Relaxed structures: Pnma PdSi(101) on R-3m YOF(0001)

4 cells of PdSi(101) on 9 of YOF(0001), with [010] along [10-10]; the film is strained by +2.4% and −3.9% in the plane and +1.2% along its normal. The learned potential PET-MAD placed the film on the substrate, for up to three pairs of terminations. DFT then relaxed up to 6 Å on each side of the interface, with the rest of the substrate held and the rest of the film rigid, and the same atoms of each slab alone.

The interface (54 F, 54 O, 48 Pd, 48 Si and 54 Y atoms), relaxed in r2SCAN+rVV10:
258
Lattice="0 6.5576 0 -17.0372 -3.2788 0 0 0 44.8" pbc="T T F"
F -15.142 -2.182 7.146
F -11.356 -2.182 7.146
F -17.035 1.097 7.146
F -13.249 1.097 7.146
F -9.463 1.097 7.146
F -5.676 1.097 7.146
F -1.891 1.097 7.146
F -7.569 4.375 7.146
F -3.784 4.375 7.146
Y -13.251 -1.093 8.208
Y -9.465 -1.093 8.208
Y -5.679 -1.093 8.208
Y -15.144 2.186 8.208
Y -11.358 2.186 8.208
Y -7.572 2.186 8.208
Y -3.786 2.186 8.208
Y 0 2.185 8.208
Y -1.893 5.464 8.208
O -15.143 0 8.779
O -11.357 0 8.779
O -7.571 0 8.779
O -3.784 0 8.779
O 0.002 0 8.779
O -13.25 3.279 8.779
O -9.464 3.279 8.779
O -5.678 3.279 8.779
O -1.891 3.279 8.779
O -13.251 -1.092 10.464
O -9.464 -1.092 10.464
O -5.678 -1.092 10.464
O -15.144 2.186 10.464
O -11.358 2.186 10.464
O -7.572 2.186 10.464
O -3.785 2.186 10.464
O 0.001 2.186 10.464
O -1.893 5.465 10.464
Y -15.145 0.001 11.027
Y -11.359 0 11.027
Y -7.573 0 11.027
Y -3.787 0.001 11.027
Y -0.001 0 11.027
Y -13.252 3.279 11.027
Y -9.466 3.279 11.027
Y -5.68 3.279 11.027
Y -1.894 3.279 11.027
F -15.144 -2.186 12.086
F -11.358 -2.186 12.086
F -13.251 1.093 12.086
F -9.465 1.093 12.086
F -5.679 1.093 12.086
F -1.893 1.093 12.086
F -7.572 4.372 12.086
F -3.786 4.372 12.086
F 0 4.372 12.086
F -15.144 0 13.443
F -11.358 0 13.443
F -7.572 0 13.443
F -3.786 0 13.443
F 0 0 13.443
F -13.251 3.279 13.443
F -9.465 3.279 13.443
F -5.679 3.279 13.443
F -1.893 3.279 13.443
Y -15.144 -2.186 14.489
Y -11.358 -2.186 14.489
Y -13.251 1.093 14.489
Y -9.465 1.093 14.489
Y -5.679 1.093 14.489
Y -1.893 1.093 14.489
Y -7.572 4.372 14.489
Y -3.786 4.372 14.489
Y 0 4.372 14.489
O -13.251 -1.093 15.045
O -9.465 -1.093 15.045
O -5.679 -1.093 15.045
O -15.144 2.186 15.045
O -11.358 2.186 15.045
O -7.572 2.186 15.045
O -3.786 2.186 15.045
O 0 2.186 15.045
O -1.893 5.465 15.045
O -15.144 -2.186 16.762
O -11.358 -2.186 16.762
O -13.251 1.093 16.762
O -9.465 1.093 16.762
O -5.679 1.093 16.762
O -1.893 1.093 16.762
O -7.572 4.372 16.762
O -3.786 4.372 16.762
O 0 4.372 16.762
Y -13.251 -1.093 17.317
Y -9.465 -1.093 17.317
Y -5.679 -1.093 17.317
Y -15.144 2.186 17.317
Y -11.358 2.186 17.317
Y -7.572 2.186 17.317
Y -3.786 2.186 17.317
Y 0 2.186 17.317
Y -1.893 5.465 17.317
F -15.144 0 18.363
F -11.358 0 18.363
F -7.572 0 18.363
F -3.786 0 18.363
F 0 0 18.363
F -13.251 3.279 18.363
F -9.465 3.279 18.363
F -5.679 3.279 18.363
F -1.893 3.279 18.363
F -13.252 -1.088 19.725
F -9.466 -1.091 19.724
F -5.677 -1.093 19.721
F -15.145 2.183 19.723
F -11.359 2.183 19.723
F -7.576 2.186 19.723
F -3.785 2.187 19.722
F -0.001 2.189 19.726
F -1.89 5.461 19.724
Y -15.142 -0.003 20.773
Y -11.362 -0.002 20.773
Y -7.571 0 20.768
Y -3.79 -0.001 20.766
Y 0.001 0.004 20.77
Y -13.254 3.282 20.768
Y -9.463 3.283 20.766
Y -5.679 3.278 20.766
Y -1.892 3.277 20.771
O -15.145 -2.186 21.327
O -17.033 1.096 21.337
O -13.252 1.1 21.337
O -9.47 1.093 21.333
O -5.681 1.096 21.324
O -1.898 1.089 21.326
O -11.359 4.368 21.324
O -7.567 4.375 21.326
O -3.783 4.37 21.329
O -15.136 -0.014 23.021
O -11.369 -0.02 23.023
O -7.564 0.002 23.013
O -3.799 0.002 23.01
O 0.001 0.019 23.016
O -13.256 3.297 23.016
O -9.457 3.292 23.008
O -5.682 3.277 23.011
O -1.891 3.264 23.018
Y -15.146 -2.192 23.592
Y -17.027 1.1 23.575
Y -13.254 1.103 23.582
Y -9.466 1.102 23.568
Y -5.688 1.095 23.579
Y -1.907 1.09 23.573
Y -11.357 4.364 23.576
Y -7.559 4.371 23.581
Y -3.785 4.371 23.576
F -11.361 2.185 24.534
F -1.879 5.463 24.538
F -9.421 -1.082 24.6
F -15.143 2.185 24.587
F -7.603 2.197 24.623
F -3.829 2.18 24.623
F -5.657 5.452 24.643
F -13.266 -1.11 24.713
F 0 2.204 24.651
Pd -13.3 -2.551 27.1
Pd -9.082 -0.886 27.117
Pd -4.768 0.72 27.142
Pd -9.034 2.337 27.144
Pd -0.574 2.391 27.098
Pd -4.8 4.033 27.123
Pd -13.306 0.733 27.156
Si -10.887 0.756 27.232
Si -2.376 4.032 27.224
Pd -0.519 5.618 27.162
Si -2.337 0.697 27.269
Si -10.861 3.973 27.261
Si -15.72 -2.557 27.643
Si -15.713 0.726 27.647
Si -7.184 0.701 27.634
Si -7.211 4.027 27.658
Si -13.804 -0.931 28.723
Si -5.283 -0.906 28.733
Si -13.792 2.393 28.708
Si -5.274 2.381 28.706
Si -10.089 -0.908 29.267
Si -10.091 2.37 29.282
Si -1.568 2.378 29.254
Si -1.575 5.646 29.296
Pd -16.149 -0.919 29.609
Pd -7.631 -0.907 29.628
Pd -11.871 0.729 29.621
Pd -3.357 0.741 29.623
Pd -16.135 2.381 29.635
Pd -7.618 2.37 29.617
Pd -11.885 4.013 29.616
Pd -3.362 4.004 29.619
Pd -13.695 -0.908 31.194
Pd -5.173 -0.911 31.196
Pd -9.456 0.739 31.179
Pd -0.939 0.743 31.181
Pd -13.696 2.365 31.189
Pd -5.181 2.372 31.188
Pd -9.456 4.018 31.179
Pd -0.934 4.013 31.177
Si -15.53 -2.546 31.427
Si -15.53 0.727 31.418
Si -7.011 0.732 31.424
Si -7.014 4.009 31.421
Si -11.862 0.717 32.003
Si -3.344 0.717 32.003
Si -11.862 3.995 32.003
Si -3.344 3.995 32.003
Si -9.93 -0.894 32.936
Si -9.93 2.385 32.936
Si -1.411 2.385 32.936
Si -1.411 5.664 32.936
Si -14.785 -0.909 33.482
Si -6.267 -0.909 33.482
Si -14.785 2.37 33.482
Si -6.267 2.37 33.482
Pd -16.618 -2.545 33.742
Pd -16.618 0.734 33.742
Pd -8.099 0.734 33.742
Pd -8.099 4.013 33.742
Pd -12.327 -0.915 33.761
Pd -12.327 2.363 33.761
Pd -3.809 2.363 33.761
Pd -3.809 5.642 33.761
Pd -14.165 -2.548 35.282
Pd -9.895 -0.909 35.312
Pd -14.165 0.731 35.282
Pd -5.647 0.731 35.282
Pd -9.895 2.37 35.312
Pd -1.376 2.37 35.312
Pd -5.647 4.01 35.282
Pd -1.376 5.649 35.312
Si -11.673 0.73 35.655
Si -3.155 0.73 35.655
Si -11.673 4.009 35.655
Si -3.155 4.009 35.655
Si -16.499 -2.551 36.196
Si -16.499 0.728 36.196
Si -7.981 0.728 36.196
Si -7.981 4.006 36.196
Si -14.587 -0.907 37.239
Si -6.068 -0.907 37.239
Si -14.587 2.372 37.239
Si -6.068 2.372 37.239
Si -10.905 -0.904 37.711
Si -10.905 2.375 37.711
Si -2.386 2.375 37.711
Si -2.386 5.653 37.711
Pd -17 -0.912 37.786
Pd -8.482 -0.912 37.786
Pd -12.737 0.735 37.764
Pd -4.218 0.735 37.764
Pd -17 2.367 37.786
Pd -8.482 2.367 37.786
Pd -12.737 4.013 37.764
Pd -4.218 4.013 37.764

The strained slab of Pnma PdSi(101) alone (48 Pd and 48 Si atoms), relaxed in r2SCAN+rVV10:
96
Lattice="0 6.5576 0 -17.0372 -3.2788 0 0 0 24" pbc="T T F"
Pd -13.278 -2.543 6.685
Pd -9.046 -0.897 6.666
Pd -13.28 0.735 6.685
Si -10.857 0.738 6.728
Pd -4.758 0.735 6.685
Si -2.333 0.738 6.729
Pd -9.046 2.373 6.666
Pd -0.526 2.382 6.669
Si -10.853 4.017 6.73
Pd -4.761 4.014 6.684
Si -2.338 4.018 6.727
Pd -0.526 5.651 6.669
Si -15.701 -2.543 7.17
Si -15.7 0.736 7.17
Si -7.18 0.736 7.171
Si -7.183 4.015 7.173
Si -13.789 -0.905 8.254
Si -5.271 -0.904 8.254
Si -13.789 2.375 8.254
Si -5.271 2.375 8.253
Si -10.078 -0.904 8.805
Si -10.079 2.375 8.805
Si -1.56 2.375 8.805
Si -1.56 5.654 8.805
Pd -16.133 -0.902 9.163
Pd -7.614 -0.902 9.163
Pd -11.854 0.734 9.154
Pd -3.336 0.735 9.155
Pd -16.132 2.376 9.163
Pd -7.614 2.375 9.163
Pd -11.853 4.013 9.154
Pd -3.335 4.013 9.154
Pd -13.683 -0.907 10.724
Pd -5.165 -0.907 10.724
Pd -9.444 0.742 10.713
Pd -0.926 0.742 10.713
Pd -13.683 2.373 10.724
Pd -5.165 2.374 10.724
Pd -9.444 4.021 10.713
Pd -0.926 4.021 10.713
Si -15.519 -2.544 10.956
Si -15.519 0.735 10.957
Si -7 0.735 10.957
Si -7.001 4.014 10.956
Si -11.849 0.719 11.536
Si -3.331 0.72 11.536
Si -11.849 3.998 11.536
Si -3.331 3.998 11.536
Si -9.917 -0.891 12.469
Si -9.917 2.388 12.469
Si -1.398 2.388 12.469
Si -1.398 5.667 12.469
Si -14.773 -0.906 13.015
Si -6.254 -0.906 13.015
Si -14.773 2.372 13.015
Si -6.254 2.372 13.015
Pd -16.605 -2.542 13.274
Pd -12.315 -0.913 13.294
Pd -16.605 0.737 13.274
Pd -8.086 0.737 13.274
Pd -12.315 2.366 13.294
Pd -3.796 2.366 13.294
Pd -8.086 4.016 13.274
Pd -3.796 5.645 13.294
Pd -14.152 -2.545 14.814
Pd -9.882 -0.906 14.845
Pd -14.152 0.734 14.814
Pd -5.634 0.734 14.814
Pd -9.882 2.373 14.845
Pd -1.363 2.373 14.845
Pd -5.634 4.013 14.814
Pd -1.363 5.652 14.845
Si -11.66 0.733 15.188
Si -3.142 0.733 15.188
Si -11.66 4.012 15.188
Si -3.142 4.012 15.188
Si -16.486 -2.548 15.729
Si -16.486 0.73 15.729
Si -7.968 0.73 15.729
Si -7.968 4.009 15.729
Si -14.574 -0.904 16.772
Si -6.055 -0.904 16.772
Si -14.574 2.375 16.772
Si -6.055 2.375 16.772
Si -10.892 -0.901 17.244
Si -10.892 2.377 17.244
Si -2.373 2.377 17.244
Si -2.373 5.656 17.244
Pd -16.987 -0.909 17.319
Pd -8.469 -0.909 17.319
Pd -12.724 0.737 17.297
Pd -4.205 0.738 17.297
Pd -16.987 2.37 17.319
Pd -8.469 2.37 17.319
Pd -12.724 4.016 17.297
Pd -4.205 4.016 17.297
